Relaxed structures from a DFT study of these cases:
- In in place of one Ni atom 0.3 Å below the Ni/Si-terminated NiSi(111) surface; axes b < a < c
- In in place of one Ni atom 0.5 Å below the Ni/Si-terminated NiSi(111) surface; axes b < a < c
- In in place of one Ni atom 4.0 Å below the Ni/Si-terminated NiSi(111) surface; axes b < a < c

They can include metastable forms, forms that only their symmetry keeps from distorting, and reference structures, such as a clean host or a free molecule. Many lattices were held, and may come from another functional. Learned potentials proposed many of the starting structures, and made any amorphous part.

A slab (1 In, 35 Ni and 40 Si atoms), relaxed in rev-vdW-DF2 with the first 26 atoms held:
76
Lattice="10.154 0 0 -0.47 7.5943 0 0 0 24.3" pbc="T T F"
Si 8.977 0.833 5.5
Si 3.665 4.63 5.5
Ni 1.128 0.699 5.714
Ni 5.97 4.496 5.714
Si 5.958 2.223 5.849
Si 0.646 6.02 5.849
Si 3.379 1.497 5.925
Si 8.221 5.294 5.925
Ni 8.209 3.022 6.06
Ni 2.897 6.819 6.06
Si 0.36 2.887 6.274
Si 5.202 6.684 6.274
Ni 7.278 0.711 7.01
Ni 1.966 4.508 7.01
Ni 4.285 3.147 7.279
Ni 9.127 6.944 7.279
Si 1.049 0.97 8.015
Si 5.891 4.768 8.015
Ni 3.354 0.836 8.229
Ni 8.196 4.633 8.229
Si 5.605 1.635 8.44
Si 8.184 2.361 8.365
Si 0.293 5.432 8.44
Si 2.872 6.158 8.365
Ni 0.281 3.159 8.575
Ni 5.123 6.956 8.575
Si 2.586 3.021 8.767
Si 7.427 6.81 8.772
Ni 9.5 0.856 9.542
Ni 4.191 4.648 9.557
Ni 6.477 3.291 9.82
Ni 1.187 7.094 9.801
Si 3.251 1.142 10.516
Si 8.065 4.926 10.531
Ni 0.238 4.796 10.731
Ni 5.564 1.003 10.774
Si 7.81 1.781 10.934
Si 0.209 2.529 10.879
Si 2.497 5.57 10.941
Si 5.076 6.307 10.9
Ni 2.461 3.302 11.079
Ni 7.307 7.092 11.081
Si 9.624 6.971 11.296
Si 4.777 3.183 11.364
Ni 1.534 1.004 12.016
Ni 6.38 4.786 12.095
Ni 8.668 3.45 12.284
Ni 3.379 7.256 12.267
Si 0.133 5.087 13.031
Si 5.413 1.298 13.098
Ni 7.724 1.126 13.186
Ni 2.437 4.931 13.226
Si 9.987 1.926 13.416
Si 2.402 2.668 13.392
Si 7.224 6.478 13.414
Si 4.669 5.724 13.46
Ni 9.507 7.26 13.588
Ni 4.697 3.447 13.702
Si 1.68 7.12 13.767
Si 7.029 3.287 13.968
Ni 8.558 4.984 14.498
Ni 3.694 1.18 14.576
Ni 0.675 3.601 14.78
Ni 5.501 7.401 14.84
Si 7.641 1.166 15.567
Si 2.157 5.199 15.609
Ni 9.918 1.347 15.677
Ni 4.531 5.204 15.689
Si 9.305 6.691 15.94
Si 1.916 2.08 16.021
Si 4.069 3.042 16.033
Si 6.893 5.901 15.978
Ni 1.338 7.394 15.956
Si 8.833 3.33 16.065
Si 3.614 7.204 16.274
In 6.384 3.435 17.285

A slab (1 In, 35 Ni and 40 Si atoms), relaxed in rev-vdW-DF2 with the first 26 atoms held:
76
Lattice="10.154 0 0 -0.47 7.5943 0 0 0 24.3" pbc="T T F"
Si 8.977 0.833 5.5
Si 3.665 4.63 5.5
Ni 1.128 0.699 5.714
Ni 5.97 4.496 5.714
Si 5.958 2.223 5.849
Si 0.646 6.02 5.849
Si 3.379 1.497 5.925
Si 8.221 5.294 5.925
Ni 8.209 3.022 6.06
Ni 2.897 6.819 6.06
Si 0.36 2.887 6.274
Si 5.202 6.684 6.274
Ni 7.278 0.711 7.01
Ni 1.966 4.508 7.01
Ni 4.285 3.147 7.279
Ni 9.127 6.944 7.279
Si 1.049 0.97 8.015
Si 5.891 4.768 8.015
Ni 3.354 0.836 8.229
Ni 8.196 4.633 8.229
Si 5.605 1.635 8.44
Si 8.184 2.361 8.365
Si 0.293 5.432 8.44
Si 2.872 6.158 8.365
Ni 0.281 3.159 8.575
Ni 5.123 6.956 8.575
Si 2.589 3.029 8.77
Si 7.429 6.818 8.78
Ni 9.495 0.858 9.557
Ni 4.2 4.656 9.564
Ni 6.504 3.288 9.811
Ni 1.194 7.094 9.794
Si 3.263 1.144 10.512
Si 8.098 4.92 10.526
Ni 0.26 4.796 10.74
Ni 5.572 1.016 10.754
Si 0.22 2.532 10.868
Si 5.075 6.344 10.879
Si 7.798 1.771 11.035
Si 2.512 5.588 10.961
Ni 2.481 3.31 11.084
Ni 7.336 7.1 11.107
Si 4.792 3.172 11.334
Si 9.645 6.959 11.295
Ni 1.555 1.007 12.001
Ni 6.376 4.821 12.019
Ni 8.682 3.46 12.305
Ni 3.401 7.281 12.289
Si 5.475 1.32 13.094
Si 0.141 5.085 13.054
Ni 2.446 4.933 13.251
Si -0.102 1.907 13.38
Si 2.41 2.659 13.407
Si 4.678 5.724 13.413
Si 7.236 6.489 13.428
Ni 7.806 1.202 13.475
Ni 4.662 3.46 13.649
Ni 9.517 7.236 13.572
Si 6.927 3.389 13.834
Si 1.685 7.126 13.773
Ni 3.727 1.182 14.593
Ni 8.547 4.972 14.562
Ni 0.651 3.572 14.774
Ni 5.483 7.396 14.764
Ni 9.972 1.239 15.632
Si 8.603 2.988 15.621
Si 2.17 5.153 15.636
Ni 4.535 5.182 15.632
Si 6.776 5.72 15.923
Si 9.405 6.587 15.937
Si 7.753 0.674 15.995
Si 1.959 2.108 16.003
Si 4.207 3.038 16.029
Ni 1.393 7.391 15.97
Si 3.643 7.143 16.314
In 5.662 1.376 17.579

A slab (1 In, 35 Ni and 40 Si atoms), relaxed in rev-vdW-DF2 with the first 26 atoms held:
76
Lattice="10.154 0 0 -0.47 7.5943 0 0 0 24.3" pbc="T T F"
Si 8.977 0.833 5.5
Si 3.665 4.63 5.5
Ni 1.128 0.699 5.714
Ni 5.97 4.496 5.714
Si 5.958 2.223 5.849
Si 0.646 6.02 5.849
Si 3.379 1.497 5.925
Si 8.221 5.294 5.925
Ni 8.209 3.022 6.06
Ni 2.897 6.819 6.06
Si 0.36 2.887 6.274
Si 5.202 6.684 6.274
Ni 7.278 0.711 7.01
Ni 1.966 4.508 7.01
Ni 4.285 3.147 7.279
Ni 9.127 6.944 7.279
Si 1.049 0.97 8.015
Si 5.891 4.768 8.015
Ni 3.354 0.836 8.229
Ni 8.196 4.633 8.229
Si 5.605 1.635 8.44
Si 8.184 2.361 8.365
Si 0.293 5.432 8.44
Si 2.872 6.158 8.365
Ni 0.281 3.159 8.575
Ni 5.123 6.956 8.575
Si 2.586 3.023 8.775
Si 7.43 6.82 8.779
Ni 4.198 4.647 9.549
Ni 9.501 0.852 9.555
Ni 6.503 3.291 9.803
Ni 1.168 7.093 9.813
Si 3.229 1.139 10.517
Si 8.096 4.935 10.519
Ni 5.555 1.002 10.726
Ni 0.256 4.802 10.764
Si 0.214 2.523 10.897
Si 2.513 5.579 10.916
Si 5.075 6.325 10.868
Si 7.802 1.765 10.977
Ni 2.473 3.3 11.099
Ni 7.315 7.099 11.103
Si 4.791 3.168 11.308
Si 9.628 6.985 11.358
Ni 6.379 4.809 12.024
Ni 1.533 1.022 12.053
Ni 8.684 3.455 12.274
Ni 3.397 7.259 12.254
Si 5.466 1.284 13.045
Si 0.108 5.066 13.085
Ni 2.417 4.934 13.178
Ni 7.775 1.15 13.343
Si 2.37 2.681 13.449
Si 4.662 5.707 13.418
Si 7.296 6.479 13.407
Si 10.001 1.965 13.489
Ni 4.663 3.445 13.593
Ni 9.547 7.258 13.672
Si 6.992 3.331 13.795
Si 1.701 7.117 13.765
Ni 3.734 1.162 14.519
Ni 8.549 4.945 14.559
Ni 5.471 7.368 14.78
Ni 0.685 3.605 14.942
Si 2.313 5.174 15.515
Si 7.142 1.446 15.689
Ni 4.596 5.151 15.676
Si 6.825 5.9 15.903
Si 2.201 2.131 16.046
Si 4.507 2.918 15.986
Ni 6.669 3.65 16.007
Ni 1.433 7.422 15.968
Si -0.067 5.715 16.154
In 9.738 1.002 16.254
Si 3.697 7.193 16.295
Si 8.911 3.737 16.661

A slab (1 In, 35 Ni and 40 Si atoms), relaxed in rev-vdW-DF2 with the first 26 atoms held:
76
Lattice="10.154 0 0 -0.47 7.5943 0 0 0 24.3" pbc="T T F"
Si 8.977 0.833 5.5
Si 3.665 4.63 5.5
Ni 1.128 0.699 5.714
Ni 5.97 4.496 5.714
Si 5.958 2.223 5.849
Si 0.646 6.02 5.849
Si 3.379 1.497 5.925
Si 8.221 5.294 5.925
Ni 8.209 3.022 6.06
Ni 2.897 6.819 6.06
Si 0.36 2.887 6.274
Si 5.202 6.684 6.274
Ni 7.278 0.711 7.01
Ni 1.966 4.508 7.01
Ni 4.285 3.147 7.279
Ni 9.127 6.944 7.279
Si 1.049 0.97 8.015
Si 5.891 4.768 8.015
Ni 3.354 0.836 8.229
Ni 8.196 4.633 8.229
Si 5.605 1.635 8.44
Si 8.184 2.361 8.365
Si 0.293 5.432 8.44
Si 2.872 6.158 8.365
Ni 0.281 3.159 8.575
Ni 5.123 6.956 8.575
Si 2.582 3.022 8.773
Si 7.425 6.818 8.771
Ni 9.503 0.853 9.549
Ni 4.189 4.641 9.544
Ni 6.488 3.293 9.801
Ni 1.185 7.094 9.811
Si 3.243 1.149 10.519
Si 8.07 4.942 10.52
Ni 0.233 4.797 10.742
Ni 5.562 1.012 10.79
Si 7.807 1.773 10.93
Si 0.216 2.522 10.898
Si 2.486 5.549 10.936
Si 5.048 6.328 10.873
Ni 2.455 3.296 11.097
Ni 7.301 7.094 11.091
Si 4.781 3.172 11.312
Si 9.632 6.982 11.322
Ni 6.355 4.82 12.036
Ni 1.553 1.038 12.071
Ni 3.337 7.248 12.229
Ni 8.668 3.458 12.259
Si 0.122 5.068 13.07
Ni 7.652 1.133 13.179
Si 5.246 1.268 13.192
Ni 2.428 4.937 13.254
Si 4.653 5.787 13.438
Si 7.219 6.478 13.414
Si 9.928 1.941 13.468
Si 2.497 2.64 13.469
Ni 4.661 3.5 13.579
Ni 9.489 7.26 13.605
Si 6.958 3.295 13.768
Si 1.656 7.128 13.754
Ni 8.518 4.952 14.5
Ni 0.661 3.608 14.845
Ni 5.538 7.402 14.836
Si 7.553 1.372 15.56
Ni 9.867 1.372 15.708
Si 2.163 5.201 15.682
Ni 4.512 5.248 15.676
Si 2.032 1.99 15.83
Si 4.244 3.042 15.849
Ni 1.259 7.354 15.92
Ni 6.555 3.568 15.956
Si 6.846 5.836 16.024
Si 9.177 6.723 15.977
Si 3.537 7.315 16.103
Si 8.897 3.4 16.234
In 5.693 1.247 17.72

A slab (1 In, 35 Ni and 40 Si atoms), relaxed in rev-vdW-DF2 with the first 26 atoms held:
76
Lattice="10.154 0 0 -0.47 7.5943 0 0 0 24.3" pbc="T T F"
Si 8.977 0.833 5.5
Si 3.665 4.63 5.5
Ni 1.128 0.699 5.714
Ni 5.97 4.496 5.714
Si 5.958 2.223 5.849
Si 0.646 6.02 5.849
Si 3.379 1.497 5.925
Si 8.221 5.294 5.925
Ni 8.209 3.022 6.06
Ni 2.897 6.819 6.06
Si 0.36 2.887 6.274
Si 5.202 6.684 6.274
Ni 7.278 0.711 7.01
Ni 1.966 4.508 7.01
Ni 4.285 3.147 7.279
Ni 9.127 6.944 7.279
Si 1.049 0.97 8.015
Si 5.891 4.768 8.015
Ni 3.354 0.836 8.229
Ni 8.196 4.633 8.229
Si 5.605 1.635 8.44
Si 8.184 2.361 8.365
Si 0.293 5.432 8.44
Si 2.872 6.158 8.365
Ni 0.281 3.159 8.575
Ni 5.123 6.956 8.575
Si 2.585 3.023 8.774
Si 7.424 6.817 8.762
Ni 9.505 0.852 9.544
Ni 4.189 4.648 9.548
Ni 6.481 3.293 9.801
Ni 1.178 7.096 9.8
Si 3.244 1.138 10.529
Si 8.066 4.938 10.519
Ni 0.23 4.795 10.728
Ni 5.557 1.013 10.804
Si 7.811 1.775 10.912
Si 0.224 2.517 10.889
Si 2.487 5.571 10.937
Si 5.036 6.329 10.901
Ni 2.452 3.307 11.089
Ni 7.296 7.095 11.068
Si 4.775 3.177 11.325
Si 9.627 6.978 11.321
Ni 6.35 4.812 12.03
Ni 1.548 1.021 12.057
Ni 8.678 3.453 12.259
Ni 3.348 7.248 12.276
Si 0.129 5.073 13.043
Ni 7.67 1.147 13.151
Si 5.261 1.274 13.206
Ni 2.435 4.939 13.226
Si 9.931 1.915 13.446
Si 2.513 2.634 13.44
Si 7.276 6.469 13.354
Si 4.654 5.782 13.53
Ni 4.673 3.504 13.611
Ni 9.526 7.241 13.618
Si 6.972 3.311 13.756
Si 1.699 7.205 13.842
Ni 8.549 4.972 14.511
Ni 0.652 3.588 14.793
Ni 5.697 7.396 14.762
Si 7.563 1.42 15.54
Si 2.121 5.181 15.522
Ni 9.874 1.38 15.697
Si 2.011 1.966 15.755
Si 4.398 3.038 15.898
Ni 6.663 3.62 15.932
Ni 4.548 5.25 15.853
Si 6.862 5.875 16.009
Si 9.155 6.76 16.012
Ni 1.229 7.311 16.04
Si 8.956 3.414 16.248
In 4.404 0.383 16.481
Si 2.802 5.932 17.605

A slab (1 In, 35 Ni and 40 Si atoms), relaxed in rev-vdW-DF2 with the first 26 atoms held:
76
Lattice="10.154 0 0 -0.47 7.5943 0 0 0 24.3" pbc="T T F"
Si 8.977 0.833 5.5
Si 3.665 4.63 5.5
Ni 1.128 0.699 5.714
Ni 5.97 4.496 5.714
Si 5.958 2.223 5.849
Si 0.646 6.02 5.849
Si 3.379 1.497 5.925
Si 8.221 5.294 5.925
Ni 8.209 3.022 6.06
Ni 2.897 6.819 6.06
Si 0.36 2.887 6.274
Si 5.202 6.684 6.274
Ni 7.278 0.711 7.01
Ni 1.966 4.508 7.01
Ni 4.285 3.147 7.279
Ni 9.127 6.944 7.279
Si 1.049 0.97 8.015
Si 5.891 4.768 8.015
Ni 3.354 0.836 8.229
Ni 8.196 4.633 8.229
Si 5.605 1.635 8.44
Si 8.184 2.361 8.365
Si 0.293 5.432 8.44
Si 2.872 6.158 8.365
Ni 0.281 3.159 8.575
Ni 5.123 6.956 8.575
Si 2.6 3.033 8.802
Si 7.415 6.849 8.767
Ni 9.513 0.818 9.553
Ni 4.2 4.655 9.569
Ni 6.515 3.3 9.824
Ni 1.178 7.085 9.832
Si 8.04 5.053 10.421
Si 3.251 1.128 10.538
Si 0.455 2.438 10.744
Ni 5.555 0.989 10.768
Si 7.769 1.646 10.839
Ni 0.258 4.78 10.816
Si 5.066 6.313 10.917
Si 2.516 5.59 10.986
Ni 2.545 3.317 11.167
Ni 7.316 7.067 11.177
Si 4.842 3.18 11.346
Si 9.655 6.954 11.386
Ni 1.588 1.005 12.111
Ni 6.394 4.838 12.111
Ni 3.426 7.278 12.312
In 8.713 3.502 12.404
Si 5.496 1.285 13.118
Ni 7.797 1.172 13.336
Ni 2.549 4.958 13.3
Si 0.332 5.212 13.269
Si 2.444 2.683 13.494
Si 7.299 6.484 13.516
Ni 4.649 3.495 13.62
Si 4.734 5.801 13.56
Ni 9.554 7.231 13.695
Si 0.031 1.818 13.764
Si 1.788 7.171 13.885
Si 6.828 3.326 14.111
Ni 3.824 1.207 14.649
Ni 8.652 5.001 14.71
Ni 0.798 3.631 15
Ni 5.66 7.432 14.962
Si 2.342 5.198 15.725
Si 7.669 1.403 15.756
Ni 4.707 5.19 15.793
Ni 10.043 1.393 15.973
Si 2.174 2.128 16.137
Si 4.578 2.961 16.051
Si 6.98 5.938 16.143
Si 9.431 6.746 16.096
Ni 1.489 7.427 16.082
Ni 6.799 3.644 16.259
Si 9.077 3.419 16.449
Si 3.759 7.202 16.352

A slab (1 In, 35 Ni and 40 Si atoms), relaxed in rev-vdW-DF2 with the first 26 atoms held:
76
Lattice="10.154 0 0 -0.47 7.5943 0 0 0 24.3" pbc="T T F"
Si 8.977 0.833 5.5
Si 3.665 4.63 5.5
Ni 1.128 0.699 5.714
Ni 5.97 4.496 5.714
Si 5.958 2.223 5.849
Si 0.646 6.02 5.849
Si 3.379 1.497 5.925
Si 8.221 5.294 5.925
Ni 8.209 3.022 6.06
Ni 2.897 6.819 6.06
Si 0.36 2.887 6.274
Si 5.202 6.684 6.274
Ni 7.278 0.711 7.01
Ni 1.966 4.508 7.01
Ni 4.285 3.147 7.279
Ni 9.127 6.944 7.279
Si 1.049 0.97 8.015
Si 5.891 4.768 8.015
Ni 3.354 0.836 8.229
Ni 8.196 4.633 8.229
Si 5.605 1.635 8.44
Si 8.184 2.361 8.365
Si 0.293 5.432 8.44
Si 2.872 6.158 8.365
Ni 0.281 3.159 8.575
Ni 5.123 6.956 8.575
Si 2.583 3.025 8.785
Si 7.432 6.814 8.778
Ni 9.505 0.858 9.563
Ni 4.191 4.647 9.558
Ni 6.53 3.274 9.834
Ni 1.164 7.086 9.793
Si 3.202 1.139 10.523
Si 8.09 4.868 10.556
Ni 5.544 1.022 10.723
Ni 0.232 4.816 10.743
Si 0.116 2.589 10.937
Si 4.985 6.386 10.855
Si 2.483 5.578 10.961
Si 7.848 1.794 11.059
Ni 2.447 3.305 11.113
Ni 7.297 7.085 11.068
Si 4.771 3.153 11.31
Si 9.6 6.949 11.305
Ni 6.249 4.879 11.896
Ni 1.469 1.014 12.003
Ni 3.342 7.274 12.286
Si 0.101 5.048 13.033
Si 5.398 1.256 13.062
Ni 7.69 0.969 13.239
Ni 2.399 4.935 13.269
Si 9.85 1.945 13.389
Si 2.346 2.623 13.427
Si 4.647 5.714 13.409
Si 7.278 6.329 13.393
Ni 4.522 3.43 13.572
Ni 9.513 7.28 13.584
In 7.162 3.407 13.723
Si 1.639 7.134 13.768
Ni 3.736 1.126 14.606
Ni 8.728 5.134 14.687
Ni 0.619 3.578 14.772
Ni 5.561 7.325 14.833
Si 7.654 1.248 15.591
Si 2.073 5.216 15.61
Ni 4.53 5.166 15.636
Ni 9.911 1.407 15.76
Si 1.967 2.128 16.003
Si 4.189 3.028 15.953
Si 6.847 5.675 16.028
Si 9.329 6.8 16.028
Ni 1.372 7.446 15.973
Si 8.858 3.426 16.235
Ni 6.53 3.404 16.3
Si 3.623 7.104 16.349
Si 5.564 1.268 16.795
